Relaxed structures from a DFT study of Au on Si's site next to interstitial H in Si (Fd-3m)

They can include metastable forms, forms that only their symmetry keeps from distorting, and reference structures, such as a clean host or a free molecule. Many lattices were held, and may come from another functional. Learned potentials proposed many of the starting structures, and made any amorphous part.

A supercell with the defect (1 Au, 1 H and 63 Si atoms, charge -2), relaxed in r2SCAN:
65
Lattice="10.8884 0 0 0 0 10.8885 0 -10.8885 0" pbc="T T T"
H 3.752 -10.52 0.328
Si 0.719 -10.226 0.661
Si 6.228 -10.189 0.716
Si 3.423 -7.535 0.66
Si 8.869 -7.484 0.675
Si 0.685 -4.78 0.672
Si 6.132 -4.768 0.681
Si 3.398 -2.129 0.686
Si 8.851 -2.051 0.681
Si 10.234 -8.863 2.025
Si 2.069 -6.145 2.016
Si 7.495 -6.133 2.041
Si 4.75 -3.429 2.045
Si 10.226 -3.408 2.038
Si 2.06 -0.745 2.024
Si 4.842 -8.846 2.05
Si 7.535 -0.663 2.063
Si 3.424 -10.226 3.365
Si 8.871 -10.21 3.421
Si 0.697 -7.494 3.388
Si 6.117 -7.458 3.438
Si 3.411 -4.779 3.4
Si 8.849 -4.763 3.4
Si 0.668 -2.028 3.414
Si 6.128 -2.044 3.385
Si 2.059 -8.863 4.738
Si 2.044 -3.406 4.746
Si 7.485 -8.848 4.768
Si 4.749 -6.098 4.783
Si 10.215 -6.13 4.757
Si 7.482 -3.401 4.765
Si 4.771 -0.685 4.758
Si 10.195 -0.69 4.777
Si 0.66 -10.207 6.1
Si 6.124 -10.214 6.136
Si 3.407 -7.482 6.103
Si 8.841 -7.486 6.129
Si 0.682 -4.761 6.122
Si 6.112 -4.749 6.149
Si 3.4 -2.048 6.122
Si 8.83 -2.035 6.14
Si 2.017 -0.659 7.438
Si 4.742 -8.84 7.461
Si 10.202 -8.847 7.486
Si 2.041 -6.132 7.476
Si 7.475 -6.128 7.496
Si 4.782 -3.369 7.517
Si 10.205 -3.4 7.489
Si 7.455 -0.708 7.517
Si 3.366 -10.186 8.744
Si 8.837 -10.215 8.848
Si 3.402 -4.768 8.841
Si 0.698 -2.045 8.843
Si 0.643 -7.457 8.854
Si 6.12 -7.515 8.853
Si 8.823 -4.749 8.858
Si 6.046 -1.964 8.925
Si 2.032 -8.843 10.13
Si 7.511 -8.842 10.23
Si 4.769 -6.133 10.203
Si 10.188 -6.098 10.222
Si 2.039 -3.429 10.222
Si 7.454 -3.37 10.187
Si 10.216 -0.685 10.202
Au 4.683 -0.571 10.287

A supercell with the defect (1 Au, 1 H and 63 Si atoms, charge -2), relaxed in HSE06:
65
Lattice="10.8884 0 0 0 0 10.8885 0 -10.8885 0" pbc="T T T"
H 3.751 -10.511 0.328
Si 0.721 -10.228 0.66
Si 6.228 -10.189 0.717
Si 3.424 -7.538 0.659
Si 8.87 -7.484 0.676
Si 0.684 -4.781 0.673
Si 6.132 -4.768 0.682
Si 3.398 -2.13 0.685
Si 8.851 -2.052 0.681
Si 10.236 -8.864 2.024
Si 4.842 -8.846 2.049
Si 2.069 -6.147 2.015
Si 7.496 -6.134 2.041
Si 4.75 -3.431 2.046
Si 10.226 -3.407 2.039
Si 2.061 -0.746 2.023
Si 7.536 -0.664 2.063
Si 3.425 -10.228 3.363
Si 8.871 -10.21 3.421
Si 0.696 -7.495 3.388
Si 6.117 -7.458 3.439
Si 3.41 -4.78 3.401
Si 8.85 -4.763 3.4
Si 0.667 -2.027 3.415
Si 6.129 -2.045 3.384
Si 2.06 -8.864 4.737
Si 2.044 -3.405 4.746
Si 7.485 -8.848 4.768
Si 4.751 -6.098 4.783
Si 10.216 -6.131 4.757
Si 7.482 -3.401 4.765
Si 4.772 -0.685 4.756
Si 10.194 -0.688 4.777
Si 0.659 -10.207 6.1
Si 6.124 -10.215 6.136
Si 3.407 -7.482 6.103
Si 8.841 -7.486 6.129
Si 0.682 -4.762 6.122
Si 6.111 -4.748 6.149
Si 3.4 -2.049 6.122
Si 8.83 -2.035 6.14
Si 2.016 -0.66 7.436
Si 4.743 -8.839 7.46
Si 10.202 -8.846 7.486
Si 2.041 -6.132 7.477
Si 7.475 -6.127 7.496
Si 4.782 -3.367 7.518
Si 10.205 -3.4 7.488
Si 7.454 -0.708 7.517
Si 3.363 -10.186 8.743
Si 8.837 -10.216 8.847
Si 3.402 -4.768 8.841
Si 0.699 -2.046 8.843
Si 0.642 -7.457 8.855
Si 6.12 -7.516 8.854
Si 8.822 -4.748 8.858
Si 6.042 -1.962 8.928
Si 2.032 -8.844 10.13
Si 7.512 -8.842 10.23
Si 4.77 -6.133 10.203
Si 10.187 -6.098 10.22
Si 2.038 -3.431 10.222
Si 7.453 -3.368 10.187
Si 10.217 -0.685 10.201
Au 4.68 -0.565 10.289

A supercell with the defect (1 Au, 1 H and 63 Si atoms, charge -2), relaxed in PBEsol:
65
Lattice="10.8884 0 0 0 0 10.8885 0 -10.8885 0" pbc="T T T"
H 3.716 -10.473 0.362
Si 0.727 -10.231 0.657
Si 6.236 -10.191 0.721
Si 3.426 -7.55 0.657
Si 8.876 -7.491 0.676
Si 0.691 -4.78 0.674
Si 6.137 -4.776 0.683
Si 3.41 -2.133 0.672
Si 8.854 -2.058 0.681
Si 10.243 -8.869 2.023
Si 2.075 -6.151 2.009
Si 7.501 -6.143 2.042
Si 4.756 -3.435 2.041
Si 10.232 -3.409 2.04
Si 2.071 -0.752 2.012
Si 4.848 -8.848 2.053
Si 7.544 -0.668 2.067
Si 3.427 -10.231 3.357
Si 8.873 -10.206 3.423
Si 0.7 -7.494 3.385
Si 6.113 -7.452 3.448
Si 3.409 -4.778 3.393
Si 8.851 -4.765 3.398
Si 0.669 -2.019 3.412
Si 6.129 -2.045 3.383
Si 2.063 -8.868 4.731
Si 2.041 -3.406 4.739
Si 7.483 -8.847 4.769
Si 4.744 -6.086 4.79
Si 10.217 -6.132 4.756
Si 7.483 -3.403 4.763
Si 4.772 -0.686 4.757
Si 10.191 -0.689 4.78
Si 0.658 -10.204 6.097
Si 6.128 -10.219 6.137
Si 3.408 -7.488 6.098
Si 8.842 -7.487 6.128
Si 0.685 -4.764 6.121
Si 3.4 -2.054 6.118
Si 8.829 -2.04 6.141
Si 6.113 -4.741 6.157
Si 2.013 -0.664 7.428
Si 4.746 -8.842 7.459
Si 10.202 -8.846 7.488
Si 2.042 -6.14 7.472
Si 7.473 -6.131 7.497
Si 4.783 -3.359 7.527
Si 10.207 -3.403 7.489
Si 7.451 -0.715 7.521
Si 3.359 -10.187 8.734
Si 8.838 -10.22 8.845
Si 3.404 -4.775 8.835
Si 0.701 -2.047 8.842
Si 6.12 -7.52 8.855
Si 0.634 -7.45 8.857
Si 8.812 -4.741 8.857
Si 6.025 -1.939 8.945
Si 2.027 -8.845 10.124
Si 7.515 -8.845 10.228
Si 4.769 -6.137 10.205
Si 10.18 -6.086 10.227
Si 2.043 -3.437 10.216
Si 7.441 -3.36 10.187
Si 10.217 -0.687 10.201
Au 4.665 -0.536 10.303

A supercell with the defect (1 Au, 1 H and 63 Si atoms, charge -2), relaxed in RPBE:
65
Lattice="10.8884 0 0 0 0 10.8885 0 -10.8885 0" pbc="T T T"
H 3.725 -10.484 0.355
Si 0.724 -10.229 0.658
Si 6.242 -10.184 0.726
Si 3.425 -7.543 0.659
Si 8.873 -7.487 0.675
Si 0.688 -4.781 0.673
Si 6.135 -4.774 0.682
Si 3.398 -2.139 0.684
Si 8.854 -2.055 0.681
Si 10.238 -8.868 2.023
Si 2.072 -6.149 2.012
Si 7.498 -6.14 2.042
Si 4.754 -3.435 2.044
Si 10.23 -3.409 2.039
Si 2.066 -0.748 2.018
Si 4.845 -8.846 2.053
Si 7.543 -0.668 2.069
Si 3.426 -10.229 3.361
Si 8.874 -10.208 3.424
Si 0.698 -7.495 3.385
Si 6.114 -7.454 3.445
Si 3.409 -4.779 3.396
Si 8.851 -4.765 3.399
Si 0.669 -2.023 3.413
Si 6.129 -2.046 3.383
Si 2.061 -8.866 4.734
Si 2.043 -3.406 4.742
Si 7.484 -8.847 4.768
Si 4.746 -6.091 4.788
Si 10.216 -6.132 4.756
Si 7.482 -3.403 4.764
Si 4.772 -0.686 4.757
Si 10.193 -0.691 4.779
Si 0.658 -10.205 6.097
Si 6.128 -10.217 6.135
Si 3.407 -7.484 6.099
Si 8.841 -7.486 6.128
Si 0.684 -4.763 6.121
Si 3.4 -2.051 6.119
Si 8.83 -2.038 6.14
Si 6.113 -4.744 6.153
Si 2.012 -0.663 7.43
Si 4.745 -8.84 7.457
Si 10.202 -8.845 7.486
Si 2.041 -6.137 7.475
Si 7.473 -6.129 7.497
Si 4.782 -3.364 7.522
Si 10.206 -3.403 7.488
Si 7.454 -0.712 7.518
Si 3.356 -10.181 8.731
Si 8.839 -10.218 8.845
Si 3.403 -4.772 8.837
Si 0.7 -2.047 8.841
Si 0.637 -7.453 8.856
Si 6.119 -7.518 8.854
Si 8.817 -4.745 8.857
Si 6.038 -1.954 8.933
Si 2.029 -8.843 10.128
Si 7.515 -8.843 10.226
Si 4.769 -6.136 10.204
Si 10.183 -6.091 10.225
Si 2.039 -3.436 10.217
Si 7.448 -3.365 10.189
Si 10.217 -0.687 10.201
Au 4.672 -0.549 10.298
